Relaxed surfaces of Ni9Si4Be3 (P4/mmm)

Miller indices refer to the conventional cell with roughly a = 3.8 Å, c = 11.1 Å. A slab's termination, or an adsorbate's site, needn't be the most stable one. Unless it was free, the lattice is the bulk crystal's, which may come from another functional.

A (114) slab (18 Be, 54 Ni and 24 Si atoms), relaxed in r2SCAN:
96
Lattice="5.2435 0 0 0 15.6311 0 0 0 23.903" pbc="T T F"
Si 2.622 0.935 6.86
Be 0 0.942 7.01
Ni 1.347 2.88 7.045
Ni 3.897 2.88 7.045
Si 2.622 4.843 7.001
Si 2.622 12.699 7.027
Be 0 4.822 7.077
Ni 0 8.76 7.124
Ni 1.354 14.629 7.145
Ni 3.889 14.629 7.145
Si 2.622 8.728 7.182
Ni 1.366 10.782 7.214
Ni 3.877 10.782 7.214
Be 0 12.698 7.172
Ni 1.297 6.727 7.297
Ni 3.947 6.727 7.297
Ni 1.326 0.964 8.905
Ni 3.918 0.964 8.905
Si 0 2.887 8.864
Be 2.622 2.866 8.883
Si 0 14.667 8.94
Ni 1.324 4.758 8.966
Ni 3.92 4.758 8.966
Si 0 10.772 9
Be 2.622 14.665 9
Be 2.622 10.784 9.067
Ni 1.323 12.745 9.078
Ni 3.92 12.745 9.078
Si 0 6.78 9.233
Ni 1.298 8.84 9.191
Ni 3.946 8.84 9.191
Ni 2.622 6.766 9.302
Be 0 1.071 10.777
Si 2.622 1.096 10.804
Ni 1.308 2.988 10.775
Ni 3.935 2.988 10.775
Ni 1.304 10.931 10.948
Ni 3.939 10.931 10.948
Ni 1.302 14.784 10.89
Ni 3.942 14.784 10.89
Ni 0 5.068 11.047
Be 0 12.865 11.01
Si 2.622 12.868 11.015
Si 2.622 5.07 11.057
Be 0 9.049 11.111
Si 2.622 9.013 11.063
Ni 1.298 7.164 11.257
Ni 3.945 7.164 11.257
Ni 1.324 1.232 12.646
Ni 3.92 1.232 12.646
Si 0 3.326 12.846
Si 0 15.014 12.84
Be 2.622 14.978 12.792
Ni 2.622 3.328 12.856
Si 0 11.159 12.888
Be 2.622 11.162 12.893
Ni 1.32 9.243 13.013
Ni 3.923 9.243 13.013
Ni 1.318 13.096 12.955
Ni 3.926 13.096 12.955
Ni 1.314 5.408 13.128
Ni 3.93 5.408 13.128
Si 0 7.3 13.099
Be 2.622 7.325 13.126
Ni 0 1.63 14.601
Si 2.622 1.616 14.67
Ni 1.324 15.187 14.712
Ni 3.92 15.187 14.712
Ni 1.298 11.282 14.825
Ni 3.945 11.282 14.825
Be 0 13.243 14.836
Ni 1.298 3.638 14.937
Ni 3.946 3.638 14.937
Be 0 9.362 14.903
Si 2.622 13.255 14.903
Be 0 5.53 15.02
Si 2.622 5.509 15.039
Ni 1.296 7.432 14.998
Ni 3.948 7.432 14.998
Si 2.622 9.359 14.963
Ni 1.325 1.669 16.606
Ni 3.918 1.669 16.606
Be 2.622 11.328 16.731
Ni 1.255 13.245 16.689
Ni 3.988 13.245 16.689
Si 0 15.299 16.721
Be 2.622 3.574 16.826
Ni 1.268 9.398 16.758
Ni 3.976 9.398 16.758
Ni 2.622 15.266 16.779
Si 0 3.553 16.902
Ni 1.275 5.516 16.858
Ni 3.968 5.516 16.858
Be 2.622 7.454 16.893
Si 0 11.328 16.876
Si 0 7.461 17.043

A (116) slab (21 Be, 63 Ni and 28 Si atoms), relaxed in r2SCAN:
112
Lattice="5.2435 0 0 0 19.5397 0 0 0 25.4015" pbc="T T F"
Ni 1.275 0.1 7.125
Ni 3.969 0.1 7.125
Si 0 1.944 7.286
Be 2.622 1.905 7.426
Ni 1.273 3.776 7.836
Ni 3.971 3.776 7.836
Si 0 5.685 7.968
Be 2.622 5.666 8.113
Ni 0 15.1 8.132
Si 2.622 15.426 8.196
Ni 1.274 7.546 8.419
Ni 3.969 7.546 8.419
Ni 1.297 17.29 8.454
Ni 3.946 17.29 8.454
Si 0 9.485 8.706
Be 2.622 9.435 8.763
Si 2.622 19.155 8.826
Be 0 19.177 8.856
Ni 2.622 13.368 9.186
Ni 1.302 1.559 9.334
Ni 3.941 1.559 9.334
Ni 1.338 11.265 9.327
Ni 3.906 11.265 9.327
Si 0 13.202 9.427
Be 0 3.43 9.627
Si 2.622 3.456 9.596
Ni 1.286 5.321 10.022
Ni 3.957 5.321 10.022
Be 0 7.21 10.223
Si 2.622 7.225 10.191
Ni 1.296 15.223 10.157
Ni 3.948 15.223 10.157
Si 0 17.097 10.327
Be 2.622 17.089 10.315
Ni 1.299 9.045 10.615
Ni 3.944 9.045 10.615
Ni 1.318 18.971 10.777
Ni 3.925 18.971 10.777
Si 0 1.298 11.232
Be 2.622 1.312 11.216
Ni 0 10.936 11.337
Si 2.622 10.967 11.262
Ni 1.329 12.986 11.422
Ni 3.915 12.986 11.422
Ni 1.307 3.192 11.501
Ni 3.936 3.192 11.501
Si 0 5.098 12.03
Be 2.622 5.062 11.954
Be 0 14.901 11.999
Si 2.622 14.885 11.971
Ni 1.336 6.939 12.066
Ni 3.907 6.939 12.066
Ni 1.318 16.841 12.254
Ni 3.926 16.841 12.254
Si 0 8.987 12.701
Ni 2.622 8.987 12.701
Be 0 18.756 12.701
Si 2.622 18.756 12.701
Ni 1.318 1.132 13.148
Ni 3.926 1.132 13.148
Ni 1.336 11.034 13.336
Ni 3.907 11.034 13.336
Be 0 3.073 13.403
Si 2.622 3.089 13.431
Si 0 12.875 13.372
Be 2.622 12.911 13.447
Ni 1.307 14.781 13.9
Ni 3.936 14.781 13.9
Ni 1.329 4.987 13.979
Ni 3.915 4.987 13.979
Ni 0 7.037 14.064
Si 2.622 7.006 14.139
Si 0 16.676 14.169
Be 2.622 16.661 14.185
Ni 1.318 18.542 14.624
Ni 3.925 18.542 14.624
Ni 1.299 8.928 14.787
Ni 3.944 8.928 14.787
Si 0 0.876 15.075
Be 2.622 0.884 15.087
Ni 1.296 2.75 15.244
Ni 3.948 2.75 15.244
Si 2.622 10.748 15.21
Be 0 10.763 15.179
Ni 1.286 12.652 15.379
Ni 3.957 12.652 15.379
Be 0 14.543 15.775
Si 2.622 14.517 15.805
Si 0 4.771 15.974
Ni 1.338 6.708 16.074
Ni 3.906 6.708 16.074
Ni 1.302 16.414 16.067
Ni 3.941 16.414 16.067
Ni 2.622 4.605 16.215
Be 0 18.336 16.546
Be 2.622 8.538 16.639
Si 2.622 18.357 16.575
Si 0 8.488 16.696
Ni 1.297 0.683 16.948
Ni 3.946 0.683 16.948
Ni 1.274 10.427 16.982
Ni 3.969 10.427 16.982
Si 2.622 2.547 17.206
Ni 0 2.873 17.27
Be 2.622 12.308 17.288
Si 0 12.289 17.434
Ni 1.273 14.197 17.565
Ni 3.971 14.197 17.565
Be 2.622 16.068 17.976
Si 0 16.029 18.115
Ni 1.275 17.873 18.276
Ni 3.969 17.873 18.276
